Relaxed structures from a DFT study of N on O's site in amorphous Ga-Zn oxide (Ga:Zn = 5:1)

They can include metastable forms and reference structures, such as a clean host or a free molecule. Learned potentials proposed many of the starting structures, and made any amorphous part.

A periodic cell (Ga60NO101Zn12, charge -1), relaxed in HSE06:
174
Lattice="12.8622 0 0 0 12.8622 0 0 0 12.8622" pbc="T T T"
Ga 4.391 1.583 0.049
O 2.654 2.158 0.118
O 9.579 8.345 0.11
O 10.556 1.078 0.261
O 2.136 5.7 0.349
O 12.174 6.583 0.313
O 7.813 1.168 0.531
O 7.997 5.619 0.495
O 6.688 8.325 0.457
Ga 2.539 9.867 0.507
O 4.957 5.945 0.618
O 1.088 8.739 0.794
Ga 8.201 7.344 0.91
O 3.87 8.693 1.034
Ga 9.864 9.98 1.015
O 5.741 11.067 1.022
O 0.453 0.291 1.092
O 10.482 4.542 1.213
O 2.817 11.506 1.301
O 0.37 3.996 1.585
Ga 3.495 5.508 1.586
Ga 11.585 0.607 1.696
O 4.577 1.021 1.845
Ga 6.653 9.673 1.783
O 8.329 10.465 1.898
Ga 12.037 5.415 2.024
Ga 7.478 1.767 2.219
Zn 4.548 11.974 2.241
Zn 12.755 8.547 2.29
O 10.962 9.321 2.341
O 3.319 3.809 2.393
O 10.781 12.022 2.396
Ga 1.624 12.451 2.409
O 6.187 3.062 2.545
Ga 1.533 3.252 2.739
Ga 10.316 3.414 2.706
O 8.479 7.75 2.667
Ga 4.51 2.49 2.932
O 0.578 10.999 2.88
O 11.328 1.885 3.001
O 8.555 3.1 2.979
O -0.001 6.748 3.041
Zn 4.058 8.289 2.995
O 3.231 6.508 3.103
O 1.778 1.498 3.198
O 5.928 8.784 3.211
Zn 8.993 11.825 3.172
O 7.632 0.313 3.334
O 5.991 5.869 3.327
Ga 7.21 4.37 3.571
Ga 11.707 10.873 3.627
N 11.103 4.669 3.823
Ga 9.616 8.755 3.847
Ga 7.051 7.373 3.998
O 5.278 11.713 4.086
O 2.522 12.103 4.106
O 3.198 9.545 4.209
O 1.276 4.253 4.308
O 12.773 9.237 4.327
O 8.212 5.682 4.43
Ga 1.519 10.254 4.399
O 9.998 10.54 4.38
Ga 2.21 5.847 4.472
Ga 2.684 0.929 4.748
O 4.22 1.944 4.719
O 10.645 7.499 4.759
Ga 6.712 12.558 4.804
Zn 11.312 1.278 4.894
Ga 9.949 5.784 4.853
Ga 12.533 7.427 4.883
Ga 5.182 5.558 4.994
O 8.119 8.554 5.014
O 12.138 12.328 5.008
O 6.081 3.957 5.075
Ga 12.418 4.268 5.083
Ga 4.371 10.561 5.194
O 1.545 7.307 5.279
O 9.658 0.673 5.678
O 3.511 5.237 5.697
O 5.743 7.115 5.687
O 7.788 11.425 5.759
O 12.352 2.675 6.016
O 12.455 5.809 6.044
O 6.538 1 6.121
Ga 5.532 2.562 6.061
Zn 9.876 11.64 6.056
Ga 7.338 9.695 6.171
O 1.679 0.963 6.278
O 5.523 9.601 6.287
O 1.27 10.647 6.272
Ga 0.519 12.358 6.339
O 3.787 11.487 6.722
Ga 8.335 1.283 6.765
O 10.012 5.503 6.751
O 7.996 3.047 6.884
Ga 1.513 7.606 7.117
Ga 4.828 7.932 7.088
O 12.542 8.05 7.095
O 3.076 8.614 7.07
Ga 0.88 2.388 7.188
O 10.652 10.331 7.21
Ga 11.427 6.57 7.527
O 4.765 3.288 7.565
Ga 9.114 4.196 7.628
Ga 3.438 4.936 7.552
Zn 12.488 10.038 7.646
Ga 2.553 10.286 7.712
O 2.087 3.644 7.854
O 7.873 9.149 7.856
O 12.809 12.153 8.03
O 4.721 6.184 8.14
O 2.029 6.251 8.235
Ga 4.931 11.718 8.176
Ga 9.623 9.384 8.319
O 8.821 0.45 8.36
O 10.238 3.16 8.708
O 10.106 7.623 8.659
O 6.565 11.204 8.742
O 4.57 0.51 8.78
O 1.166 9.469 8.784
O 0.629 1.836 8.933
O 5.128 8.585 8.87
O 8.262 5.207 8.976
O 12.157 5.747 9.036
Ga 4.896 2.27 9.107
O 3.563 10.851 9.221
Ga 9.826 1.528 9.431
Ga 6.711 9.432 9.399
Ga 0.093 0.026 9.706
Ga 1.856 3.023 9.674
Ga 1.001 6.05 9.736
Ga 8.825 6.829 9.735
Zn 8.065 12.033 9.657
O 6.575 2.505 9.835
Ga 5.393 6.851 9.805
O 9.442 10.453 9.84
Zn 11.195 4.418 9.887
Ga 7.108 4.252 10.02
O 7.262 7.717 10.089
O 3.458 2.401 10.229
Zn 3.414 0.165 10.338
O 11.329 0.845 10.3
Ga 3.979 9.467 10.464
O 12.54 11.135 10.525
O 1.323 4.488 10.636
Ga 0.72 9.455 10.601
O 5.82 5.306 10.696
O 1.582 0.102 10.898
O 1.057 7.461 10.931
O 8.85 1.278 11.004
O 5.632 10.092 11.031
Ga 10.87 10.558 10.989
O 4.329 7.698 11.137
O 9.881 6.226 11.209
O 11.73 8.905 11.245
O 10.696 3.68 11.506
O 2.403 9.847 11.492
O 8 3.83 11.623
O 7.614 11.999 11.581
Ga 7.287 2.097 11.739
Ga 11.355 2.029 11.784
O 4.698 0.072 11.852
O 0.242 2.371 11.974
Ga 10.966 7.474 12.09
Ga 5.931 11.552 12.123
Ga 9.047 0.018 12.461
Ga 1.336 1.006 12.474
O 5.724 2.774 12.526
Ga 9.446 4.732 12.486
Zn 1.299 3.951 12.616
O 10.141 11.259 12.552
Zn 6.24 4.742 12.678
Ga 1.081 7.112 12.762
Ga 5.003 7.681 12.855
